Relaxed crystal structures

KTiF3 (Pnma), relaxed in r2SCAN+U:
{"group": "Pnma", "cell": {"a": 5.908, "b": 8.447, "c": 5.938}, "sites": [["K", "4c", 0.0267, 0.25, 0.991], ["Ti", "4b", 0, 0, 0.5], ["F", "4c", 0.4947, 0.25, 0.0467], ["F", "8d", 0.2821, 0.0239, 0.7157]]}

KTiF3 (C2/m), relaxed in r2SCAN+U:
{"group": "C2/m", "cell": {"a": 8.328, "b": 8.356, "c": 5.89, "beta": 133.74}, "sites": [["K", "4i", 0.2413, 0, 0.4952], ["Ti", "4e", 0.25, 0.25, 0], ["F", "4g", 0, 0.2934, 0], ["F", "4h", 0, 0.2498, 0.5], ["F", "4i", 0.2058, 0, 0.9977]]}

TiF2 (P42/mnm), relaxed in r2SCAN+U:
{"group": "P4_2/mnm", "cell": {"a": 4.843, "c": 3.416}, "sites": [["Ti", "2a", 0, 0, 0], ["F", "4f", 0.3064, 0.3064, 0]]}

Ti2F5 (C2/c), relaxed in r2SCAN+U:
{"group": "C2/c", "cell": {"a": 8.776, "b": 6.463, "c": 7.432, "beta": 114.66}, "sites": [["Ti", "4e", 0, 0.5381, 0.25], ["Ti", "4a", 0, 0, 0], ["F", "4e", 0, 0.8776, 0.25], ["F", "8f", 1.0194, 0.6906, 0.9628], ["F", "8f", 0.7637, -0.0311, 0.874]]}

KTiF4 (P21/m), relaxed in r2SCAN+U:
{"group": "P2_1/m", "cell": {"a": 7.954, "b": 7.736, "c": 6.372, "beta": 108.41}, "sites": [["K", "2e", 0.1371, 0.25, 0.5556], ["K", "2e", 0.6327, 0.25, 0.5307], ["Ti", "2a", 0, 0, 0], ["Ti", "2b", 0.5, 0, 0], ["F", "2e", 0.9712, 0.25, 0.0786], ["F", "2e", 0.5685, 0.25, 0.0816], ["F", "4f", 0.2487, 0.0529, -0.0053], ["F", "4f", 0.0869, 0.9513, 0.3082], ["F", "4f", 0.5674, 0.9472, 0.306]]}

KTiF3 (R-3c), relaxed in r2SCAN+U:
{"group": "R-3c", "cell": {"a": 5.943, "c": 14.611}, "sites": [["K", "6a", 0, 0, 0.25], ["Ti", "6b", 0, 0, 0], ["F", "18e", 0.5476, 0, 0.25]]}

TiF2 (Fm-3m), relaxed in HSE06:
{"group": "Fm-3m", "cell": {"a": 5.159}, "sites": [["Ti", "4a", 0, 0, 0], ["F", "8c", 0.25, 0.25, 0.25]]}

K3TiF6 (P21/c), relaxed in r2SCAN+U:
{"group": "P2_1/n", "cell": {"a": 6.115, "b": 6.359, "c": 8.627, "beta": 89.74}, "sites": [["Ti", "2a", 0, 0, 0], ["K", "2d", 0, 0, 0.5], ["K", "4e", 0.5188, 0.9448, 0.2487], ["F", "4e", 0.1013, 0.0403, 0.2123], ["F", "4e", 0.7345, 0.1722, 0.0399], ["F", "4e", 0.1671, 0.2602, 0.9368]]}
